Relaxed structures from a DFT study of Ga on As's site at the Ga core of the 90° Shockley partial in GaAs (F-43m)

They can include metastable forms and reference structures, such as a clean host or a free molecule. Learned potentials proposed many of the starting structures, and made any amorphous part.

The defect in the dipole's cell (As287Ga289, charge +2), relaxed in r2SCAN with forces of up to 0.12 eV/Å left:
576
Lattice="19.6274 -19.6999 0.0151 21.968 19.6999 -0.0305 0 0 16.0337" pbc="T T T"
As 20.445 -16.823 0.018
Ga 22.733 -15.986 0.023
As 15.683 -13.539 0.012
As 22.625 -13.532 0.014
Ga 18.003 -12.713 0.013
Ga 24.901 -12.664 0.01
As 10.983 -10.264 0.02
As 17.971 -10.253 0.005
As 24.878 -10.224 0.003
Ga 20.289 -9.433 0.005
As 27.202 -6.976 -0.002
Ga 29.508 -6.194 0.017
Ga 8.644 -6.086 0.015
Ga 22.64 -6.148 -0.002
As 29.566 -3.738 0.009
As 8.62 -3.602 0.019
Ga 3.837 -2.865 0.021
Ga 1.135 0.423 0.028
Ga 13.596 0.516 0.029
As 35.45 2.821 0.003
As 7.635 2.945 0.014
Ga 16.558 3.692 -0.009
Ga 23.459 3.712 -0.013
Ga 37.762 3.704 -0.01
As 16.671 6.142 -0.001
As 30.599 6.1 0.028
As 23.577 6.167 -0.007
Ga 32.938 6.946 -0.001
Ga 18.976 6.967 -0.008
Ga 25.912 6.982 -0.001
As 12.141 9.43 -0.011
As 19.015 9.42 -0.001
As 25.958 9.447 -0.003
Ga 14.44 10.216 0.024
Ga 21.317 10.256 -0.009
Ga 28.288 10.273 0.009
As 21.29 12.715 -0.011
As 28.285 12.75 -0.006
Ga 16.699 13.467 -0.011
Ga 23.596 13.542 -0.012
As 23.497 16 -0.019
Ga 18.862 16.798 -0.019
As 3.489 -0.413 0.098
Ga 30.583 3.614 0.082
As 14.413 12.652 0.067
Ga 31.879 -3.015 0.214
Ga 8.238 0.544 0.166
As 32.436 -0.626 0.725
As 34.731 -0.618 1.742
Ga 10.96 0.724 1.665
As 12.258 -3.63 1.884
As 28.786 -0.473 1.942
As 14.97 -0.386 1.922
Ga 24.309 0.429 1.924
As 16.991 -16.82 2.014
Ga 19.293 -15.984 2.019
As 19.174 -13.534 2.015
As 26.041 -13.475 2.006
Ga 14.473 -12.757 2.016
Ga 21.475 -12.709 2.015
As 14.471 -10.276 2.008
As 21.44 -10.256 2.007
As 28.306 -10.232 1.996
Ga 30.618 -9.495 2.003
Ga 9.817 -9.408 2.027
Ga 16.803 -9.443 2.011
Ga 23.739 -9.424 2.009
As 30.611 -7.071 2.007
As 16.844 -6.974 2.007
As 23.769 -6.974 2.001
As 9.836 -6.914 2.018
Ga 19.179 -6.157 2.003
Ga 26.073 -6.165 1.999
Ga 12.189 -6.108 1.958
As 5.067 -3.656 2.025
As 19.3 -3.696 2.001
As 26.165 -3.71 1.992
Ga 35.114 -3.037 2.007
Ga 21.637 -2.86 1.991
Ga 28.47 -2.93 2.009
Ga 7.397 -2.784 2.046
Ga 14.652 -2.837 1.966
As 21.948 -0.411 1.968
Ga 17.335 0.411 1.96
Ga 39.291 0.429 1.975
As 4.25 2.881 2.012
As 17.668 2.856 1.986
As 24.622 2.874 1.979
As 10.897 3.107 1.986
Ga 34.157 3.566 2.008
Ga 19.988 3.693 1.985
Ga 27 3.669 1.992
Ga 6.487 3.794 1.996
Ga 13.211 3.812 1.982
As 20.111 6.148 1.995
As 27.082 6.138 1.996
As 34.102 6.065 1.994
As 13.26 6.234 2.002
Ga 29.432 6.936 2.038
Ga 8.693 7.043 1.964
Ga 15.567 6.984 2.005
Ga 22.426 6.986 1.995
As 15.582 9.419 2.023
As 22.474 9.445 1.997
As 29.463 9.425 2.013
Ga 17.874 10.239 2.004
Ga 24.792 10.274 1.998
As 17.841 12.686 2.004
As 24.779 12.738 1.993
Ga 20.128 13.523 1.994
Ga 27.101 13.576 1.998
As 20.021 15.977 1.983
Ga 22.303 16.815 1.982
As 21.987 19.273 1.991
Ga 32.898 -6.298 2.114
Ga 4.7 0.442 2.066
As 31.706 2.769 2.135
As 32.86 -3.869 2.239
As 7.123 -0.316 2.2
Ga 31.032 0.396 2.45
As 11.649 -0.376 3.763
Ga 11.137 -2.808 3.907
As 38.092 -0.433 3.916
Ga 27.638 0.405 3.896
Ga 35.704 0.412 3.88
As 20.447 -16.824 4.023
Ga 22.731 -15.985 4.029
As 15.68 -13.551 4.015
As 22.618 -13.538 4.021
Ga 18.001 -12.722 4.016
Ga 24.901 -12.7 4.025
As 10.983 -10.275 4.025
As 17.975 -10.264 4.009
As 24.863 -10.259 4.015
Ga 27.156 -9.46 4.006
Ga 13.31 -9.418 4.008
Ga 20.291 -9.441 4.01
As 20.33 -6.983 4.002
As 27.159 -7.031 4.005
As 13.337 -6.931 3.991
Ga 29.471 -6.328 4.011
Ga 15.685 -6.123 4.005
Ga 22.641 -6.15 4.002
Ga 8.673 -6.036 4.028
As 29.463 -3.914 3.998
As 36.248 -3.768 4.03
As 15.776 -3.65 4.005
As 22.757 -3.695 3.993
As 8.685 -3.525 4.036
Ga 3.813 -2.876 4.017
Ga 18.151 -2.857 3.998
Ga 25.071 -2.872 3.992
As 3.494 -0.417 4.023
As 18.426 -0.406 3.998
As 25.334 -0.42 3.962
Ga 1.157 0.425 3.999
Ga 13.986 0.431 3.986
Ga 20.806 0.422 3.98
As 28.141 2.828 4.019
As 14.266 2.884 3.972
As 21.123 2.869 3.985
As 35.421 2.853 3.995
As 7.547 3.013 4.029
Ga 16.572 3.694 3.992
Ga 23.465 3.701 3.983
Ga 37.76 3.693 3.979
Ga 9.794 3.898 4.025
As 16.673 6.144 4.008
As 23.583 6.162 3.993
As 9.822 6.303 3.985
Ga 32.94 6.932 4.008
Ga 12.133 7.03 4.008
Ga 18.977 6.965 4
Ga 25.918 6.983 3.997
As 19.014 9.416 4.003
As 12.132 9.453 4.01
As 25.967 9.452 3.998
Ga 14.443 10.2 4.036
Ga 21.314 10.253 4.001
Ga 28.299 10.288 4.009
As 21.285 12.709 3.998
As 28.307 12.773 3.999
Ga 16.698 13.482 4.016
Ga 23.588 13.534 3.994
As 23.481 15.991 3.986
Ga 18.864 16.816 3.98
Ga 30.567 3.606 4.13
As 30.593 6.092 4.071
As 14.43 12.627 4.077
Ga 31.673 -3.041 4.242
Ga 8.023 0.626 4.33
As 31.152 -0.637 4.77
Ga 10.253 0.644 5.445
As 28.845 -0.62 5.756
As 34.789 -0.483 5.929
Ga 39.267 0.416 5.93
As 10.923 2.956 5.948
As 16.967 -16.831 6.017
Ga 19.276 -15.998 6.024
As 19.163 -13.544 6.023
As 26.033 -13.486 6.045
Ga 14.512 -12.719 6.021
Ga 21.466 -12.719 6.026
As 14.492 -10.252 6.007
As 21.433 -10.265 6.018
As 28.302 -10.225 6.019
Ga 30.612 -9.474 6.033
Ga 9.818 -9.414 6.029
Ga 16.819 -9.432 6.01
Ga 23.73 -9.433 6.016
As 16.858 -6.97 5.996
As 23.756 -6.986 6.01
As 30.609 -7.046 6.038
As 9.831 -6.921 6.028
Ga 19.189 -6.153 6.002
Ga 26.06 -6.194 6.011
Ga 12.175 -6.08 6.001
As 5.008 -3.705 6.021
As 19.312 -3.696 5.989
As 26.127 -3.749 6.006
As 12.224 -3.583 5.989
Ga 28.427 -3.024 5.983
Ga 21.645 -2.86 5.995
Ga 35.09 -2.946 6.017
Ga 7.315 -2.838 6.029
Ga 14.632 -2.809 6.027
As 21.941 -0.411 5.979
Ga 17.303 0.423 6.026
Ga 24.274 0.441 5.977
As 4.219 2.886 6.032
As 17.679 2.863 5.997
As 24.601 2.883 5.996
Ga 13.214 3.744 5.98
Ga 20.003 3.693 5.992
Ga 26.964 3.695 5.994
Ga 34.238 3.682 6.038
As 20.116 6.149 6.002
As 34.156 6.144 6.011
As 13.252 6.182 5.996
As 27.069 6.156 6.008
Ga 8.684 7.048 6.003
Ga 15.555 6.969 6.015
Ga 22.431 6.977 5.999
Ga 29.416 6.963 6.046
As 15.578 9.407 6.037
As 22.47 9.435 6.003
As 29.456 9.44 6.021
Ga 17.874 10.225 6.008
Ga 24.786 10.254 6.003
As 17.849 12.669 6.008
As 24.758 12.714 5.999
Ga 20.128 13.53 6
Ga 27.075 13.536 5.999
As 20.022 15.988 5.989
Ga 22.306 16.824 5.99
As 22 19.284 5.968
Ga 32.906 -6.287 6.091
As 6.766 -0.42 6.147
As 14.894 -0.349 6.121
Ga 4.476 0.433 6.076
Ga 6.471 3.777 6.054
As 32.875 -3.854 6.171
As 31.908 2.82 6.15
Ga 32.558 0.44 6.458
As 10.182 -0.409 7.712
Ga 10.837 -2.813 7.915
As 25.482 -0.413 7.922
Ga 27.883 0.42 7.889
Ga 35.946 0.385 7.885
As 20.428 -16.827 8.036
Ga 22.71 -15.986 8.046
As 15.686 -13.546 8.027
As 22.617 -13.532 8.035
Ga 18.005 -12.717 8.03
Ga 24.892 -12.664 8.034
As 10.982 -10.266 8.037
As 17.974 -10.257 8.018
As 24.875 -10.223 8.024
Ga 13.316 -9.435 8.01
Ga 20.291 -9.435 8.021
Ga 27.175 -9.417 8.022
As 13.359 -6.958 7.982
As 20.328 -6.975 8.011
As 27.201 -6.973 8.021
Ga 15.706 -6.153 8.001
Ga 29.508 -6.194 8.034
Ga 8.604 -6.135 8.034
Ga 22.642 -6.145 8.013
As 36.242 -3.794 8.005
As 8.517 -3.67 8.041
As 15.828 -3.692 7.985
As 22.761 -3.685 8.003
As 29.567 -3.737 8.027
Ga 3.821 -2.875 8.039
Ga 18.187 -2.874 7.996
Ga 25.079 -2.856 8.002
As 18.508 -0.426 7.977
As 38.251 -0.438 7.974
Ga 1.115 0.419 8.046
Ga 20.835 0.426 7.977
As 35.451 2.819 8.021
As 7.616 2.896 8.026
As 21.127 2.872 8
As 28.174 2.857 7.977
As 14.337 3.002 8.006
Ga 23.463 3.71 8.001
Ga 37.765 3.699 8.008
Ga 9.856 3.8 7.966
Ga 16.636 3.752 8.002
As 30.598 6.099 8.045
As 9.831 6.227 7.985
As 16.703 6.185 8.017
As 23.576 6.164 8.008
Ga 32.938 6.945 8.015
Ga 12.132 6.994 8
Ga 19.001 6.993 8.009
Ga 25.909 6.974 8.015
As 12.135 9.42 8.007
As 19.025 9.438 8.016
As 25.949 9.436 8.013
Ga 14.434 10.212 8.042
Ga 21.324 10.265 8.008
Ga 28.276 10.252 8.026
As 21.289 12.719 8.006
As 28.254 12.72 8.012
Ga 16.698 13.466 8.006
Ga 23.592 13.54 8.006
As 23.485 15.996 7.999
Ga 18.866 16.798 7.999
As 3.463 -0.422 8.112
Ga 7.886 0.428 8.131
Ga 30.581 3.614 8.098
As 14.412 12.649 8.084
Ga 31.88 -3.015 8.231
Ga 13.908 0.613 8.204
As 32.438 -0.626 8.743
Ga 11.616 0.623 9.346
As 34.734 -0.62 9.759
As 12.249 -3.595 9.863
Ga 24.312 0.431 9.938
As 10.963 2.937 9.937
As 16.99 -16.824 10.036
Ga 19.292 -15.988 10.045
As 19.172 -13.536 10.035
As 26.037 -13.494 10.02
Ga 14.475 -12.764 10.029
Ga 21.473 -12.711 10.038
As 14.475 -10.284 10.015
As 21.439 -10.257 10.026
As 28.305 -10.247 10.018
Ga 30.615 -9.499 10.019
Ga 9.819 -9.407 10.045
Ga 16.806 -9.447 10.022
Ga 23.736 -9.422 10.028
As 30.609 -7.074 10.024
As 16.85 -6.979 10.015
As 23.767 -6.97 10.019
As 9.834 -6.913 10.032
Ga 19.183 -6.157 10.015
Ga 26.07 -6.159 10.018
Ga 12.183 -6.084 9.954
As 5.036 -3.677 10.05
As 19.31 -3.696 10.009
As 26.162 -3.705 10.01
Ga 35.115 -3.039 10.025
Ga 21.643 -2.856 10.004
Ga 28.469 -2.928 10.025
Ga 14.68 -2.84 9.97
As 28.781 -0.472 9.958
As 15.183 -0.415 10.022
As 21.953 -0.407 9.98
Ga 17.482 0.425 10.001
Ga 39.301 0.427 10.002
As 4.231 2.874 10.03
As 17.704 2.874 10.008
As 24.621 2.876 9.997
Ga 34.157 3.564 10.025
Ga 20.014 3.705 10.008
Ga 26.999 3.67 10.01
Ga 6.474 3.769 9.999
Ga 13.207 3.826 9.997
As 27.082 6.138 10.014
As 34.101 6.064 10.011
As 13.267 6.241 10.018
As 20.124 6.157 10.013
Ga 8.692 7.023 9.983
Ga 15.574 6.989 10.023
Ga 22.434 6.99 10.014
As 15.584 9.423 10.04
As 22.474 9.447 10.015
As 29.463 9.425 10.031
Ga 17.877 10.243 10.022
Ga 24.79 10.269 10.017
As 17.842 12.69 10.023
As 24.769 12.73 10.013
Ga 20.129 13.526 10.014
Ga 27.087 13.56 10.021
As 20.023 15.979 10.004
Ga 22.306 16.817 10.007
As 22.002 19.276 10.03
Ga 32.897 -6.301 10.131
Ga 7.355 -2.816 10.09
Ga 4.639 0.431 10.104
Ga 29.432 6.936 10.056
As 31.705 2.769 10.152
As 32.861 -3.871 10.257
As 7.019 -0.362 10.252
Ga 31.029 0.396 10.465
As 11.802 -0.378 11.627
Ga 11.193 -2.788 11.92
As 38.092 -0.434 11.938
Ga 27.634 0.406 11.914
Ga 35.704 0.412 11.897
As 20.451 -16.827 12.049
As 15.679 -13.551 12.033
As 22.62 -13.542 12.043
Ga 18 -12.722 12.034
Ga 24.902 -12.706 12.036
As 10.984 -10.275 12.041
As 17.973 -10.263 12.027
As 24.863 -10.263 12.029
Ga 27.155 -9.46 12.019
Ga 13.314 -9.426 12.009
Ga 20.289 -9.439 12.028
As 20.327 -6.981 12.019
As 27.157 -7.03 12.021
As 13.346 -6.944 11.973
Ga 29.469 -6.328 12.027
Ga 15.693 -6.137 12.014
Ga 22.638 -6.147 12.02
Ga 8.684 -6.019 12.043
As 29.461 -3.914 12.014
As 36.248 -3.769 12.048
As 15.8 -3.669 12.005
As 22.754 -3.691 12.011
Ga 18.17 -2.861 12.008
Ga 25.069 -2.868 12.01
As 25.33 -0.415 11.982
Ga 1.179 0.423 12.049
Ga 14.08 0.411 12.014
Ga 20.851 0.423 12.015
As 28.14 2.828 12.037
As 14.284 2.88 11.975
As 21.132 2.873 12.014
As 35.42 2.853 12.013
As 7.56 2.99 12.02
Ga 16.578 3.695 12.01
Ga 23.471 3.706 12.007
Ga 37.76 3.693 11.999
Ga 9.835 3.806 11.962
As 16.682 6.146 12.023
As 9.841 6.24 11.981
As 23.587 6.166 12.014
Ga 32.939 6.931 12.024
Ga 12.131 7.027 12.016
Ga 18.984 6.968 12.017
Ga 25.921 6.987 12.016
As 19.018 9.418 12.021
As 12.129 9.451 12.025
As 25.971 9.457 12.017
Ga 21.317 10.256 12.02
Ga 28.303 10.295 12.027
As 21.287 12.712 12.018
As 28.316 12.782 12.018
Ga 16.697 13.481 12.035
Ga 23.591 13.537 12.017
As 23.485 15.994 12.012
Ga 18.864 16.815 12
Ga 22.736 -15.993 12.058
As 8.714 -3.505 12.052
Ga 3.819 -2.873 12.052
As 3.524 -0.412 12.104
As 18.495 -0.413 12.051
Ga 30.565 3.606 12.147
As 30.593 6.092 12.088
Ga 14.443 10.196 12.053
As 14.429 12.624 12.094
Ga 31.671 -3.041 12.258
Ga 8.056 0.603 12.299
As 31.149 -0.638 12.785
Ga 10.33 0.604 13.247
As 28.843 -0.621 13.773
As 34.784 -0.483 13.943
As 16.969 -16.828 14.038
Ga 19.279 -15.996 14.046
As 19.163 -13.542 14.042
Ga 14.511 -12.715 14.037
Ga 21.467 -12.718 14.044
As 21.431 -10.264 14.035
As 14.489 -10.248 14.021
As 28.308 -10.233 14.022
Ga 30.614 -9.473 14.047
Ga 9.819 -9.411 14.046
Ga 16.817 -9.432 14.028
Ga 23.729 -9.434 14.03
As 16.856 -6.971 14.016
As 23.754 -6.986 14.026
As 9.84 -6.917 14.04
Ga 19.187 -6.154 14.021
Ga 26.058 -6.193 14.027
Ga 12.197 -6.126 13.99
As 5.051 -3.676 14.044
As 12.278 -3.653 13.968
As 19.31 -3.697 14.012
As 26.124 -3.749 14.023
Ga 28.425 -3.025 13.999
Ga 21.645 -2.861 14.017
Ga 35.088 -2.946 14.034
Ga 14.656 -2.841 14.023
As 21.953 -0.413 14.022
Ga 24.281 0.442 14.007
Ga 39.266 0.419 13.951
As 10.938 2.931 13.954
As 17.665 2.858 14.023
As 24.604 2.885 14.019
Ga 13.208 3.746 13.97
Ga 19.992 3.69 14.018
Ga 26.966 3.697 14.014
Ga 6.498 3.78 14.046
As 20.113 6.147 14.022
As 34.155 6.145 14.027
As 13.256 6.186 14.003
As 27.071 6.158 14.027
Ga 8.7 7.037 13.987
Ga 15.558 6.966 14.028
Ga 22.43 6.98 14.019
As 22.475 9.439 14.022
As 29.458 9.444 14.038
Ga 17.876 10.222 14.026
Ga 24.793 10.264 14.021
As 17.849 12.667 14.026
As 24.775 12.727 14.018
Ga 20.129 13.529 14.019
Ga 27.095 13.561 14.019
As 20.022 15.987 14.008
Ga 22.307 16.824 14.013
As 21.997 19.283 13.998
As 26.046 -13.485 14.053
As 30.608 -7.045 14.054
Ga 32.906 -6.287 14.107
Ga 7.373 -2.801 14.063
As 14.932 -0.384 14.132
Ga 4.604 0.426 14.146
Ga 17.323 0.414 14.058
As 4.253 2.878 14.052
Ga 34.236 3.683 14.055
Ga 29.417 6.966 14.065
As 15.579 9.405 14.053
As 32.873 -3.854 14.187
As 31.907 2.82 14.166
As 6.948 -0.365 14.258
Ga 32.554 0.44 14.474
Ga 10.923 -0.344 15.517
Ga 11.006 -2.796 15.912
As 25.489 -0.417 15.946
Ga 27.888 0.419 15.909
Ga 35.939 0.387 15.899
Ga 9.854 3.855 15.943
Ga 13.318 -9.436 16.03
Ga 27.179 -9.42 16.028
As 13.36 -6.962 16.003
As 20.324 -6.974 16.031
Ga 15.705 -6.153 16.024
As 36.239 -3.793 16.021
As 15.82 -3.694 16.016
As 22.759 -3.688 16.025
Ga 18.177 -2.879 16.02
Ga 25.079 -2.858 16.021
As 18.487 -0.43 16.022
As 38.24 -0.438 15.987
Ga 20.819 0.423 16.012
As 14.235 2.916 16.011
As 21.122 2.87 16.02
As 28.177 2.857 15.995
As 9.845 6.27 15.99
Ga 12.15 7.005 16.01
